Relaxed surfaces of PtAlSi (P42/mmc)

Miller indices refer to the conventional cell with roughly a = 4.1 Å, c = 5.8 Å. A slab's termination, or an adsorbate's site, needn't be the most stable one. Unless it was free, the lattice is the bulk crystal's, which may come from another functional.

A (101) slab (10 Al, 10 Pt and 10 Si atoms), relaxed in r2SCAN:
30
Lattice="4.0436 0 0 0 7.2017 0 0 0 29.2771" pbc="T T F"
Al 0 3.734 7.237
Si 2.022 0.12 7.28
Pt 0 1.337 7.927
Pt 2.022 4.95 8.024
Si 2.022 2.563 8.772
Al 0 6.183 8.791
Al 0 1.436 10.416
Si 2.022 5.021 10.482
Pt 2.022 2.65 11.296
Pt 0 6.264 11.311
Si 2.022 0.294 12.123
Al 0 3.884 12.123
Si 2.022 2.754 13.803
Al 0 6.359 13.812
Pt 2.022 0.391 14.639
Pt 0 3.991 14.639
Al 0 1.624 15.465
Si 2.022 5.228 15.474
Si 2.022 0.487 17.155
Al 0 4.099 17.154
Pt 0 1.719 17.966
Pt 2.022 5.332 17.981
Si 2.022 2.961 18.795
Al 0 6.546 18.861
Al 0 1.8 20.486
Si 2.022 5.42 20.506
Pt 2.022 3.033 21.253
Pt 0 6.645 21.35
Si 2.022 0.661 21.998
Al 0 4.249 22.041

A (201) slab (12 Al, 12 Pt and 12 Si atoms), relaxed in r2SCAN with the first 14 atoms held:
36
Lattice="4.0436 0 0 0 12.5859 0 0 0 25.7076" pbc="T T F"
Al 0 5.755 10.939
Si 2.022 12.048 10.939
Pt 0 0.873 11.418
Si 2.022 2.284 11.896
Al 0 8.577 11.896
Pt 2.022 9.988 12.375
Si 2.022 5.106 12.854
Al 0 11.399 12.854
Pt 0 6.516 13.332
Al 0 1.634 13.811
Si 2.022 7.927 13.811
Pt 2.022 3.045 14.29
Al 0 4.456 14.768
Si 2.022 10.749 14.768
Si 2.022 0.845 7.307
Pt 0 2.236 7.646
Si 2.022 3.439 8.125
Al 0 9.94 8.19
Pt 2.022 11.336 8.599
Al 0 0.171 8.995
Si 2.022 6.538 9.161
Pt 0 7.811 9.492
Al 0 2.954 10.001
Si 2.022 9.247 9.977
Pt 2.022 4.362 10.453
Pt 0 12.145 15.245
Si 2.022 0.933 15.66
Al 0 7.337 15.727
Pt 2.022 8.707 16.161
Si 2.022 3.885 16.673
Al 0 10.089 16.757
Pt 0 5.259 17.136
Si 2.022 6.584 17.443
Al 0 0.266 17.683
Pt 2.022 1.762 17.91
Al 0 3.104 18.387

A (112) slab (10 Al, 10 Pt and 10 Si atoms), relaxed in r2SCAN:
30
Lattice="5.7185 0 0 0 8.2592 0 0 0 22.4722" pbc="T T F"
Al 0.079 3.307 7.073
Si 2.894 3.259 7.138
Al 2.78 7.436 7.073
Si 5.684 7.388 7.138
Pt 4.362 1.207 7.198
Pt 4.215 5.337 7.198
Al 2.871 1.275 9.139
Al 5.707 5.405 9.139
Si 0.029 1.235 9.183
Pt 1.413 3.314 9.232
Si 2.83 5.365 9.183
Pt 1.446 7.443 9.232
Pt 4.289 1.33 11.236
Al 2.878 3.395 11.236
Si 5.696 3.395 11.236
Pt 4.289 5.46 11.236
Si 2.882 7.525 11.236
Al 5.7 7.525 11.236
Pt 1.413 3.477 13.24
Pt 1.446 7.606 13.24
Si 2.83 1.426 13.29
Al 5.707 1.386 13.333
Al 2.871 5.515 13.333
Si 0.029 5.555 13.29
Pt 4.215 1.454 15.274
Si 2.894 3.532 15.334
Pt 4.362 5.583 15.274
Si 5.684 7.661 15.334
Al 0.079 3.484 15.399
Al 2.78 7.613 15.399
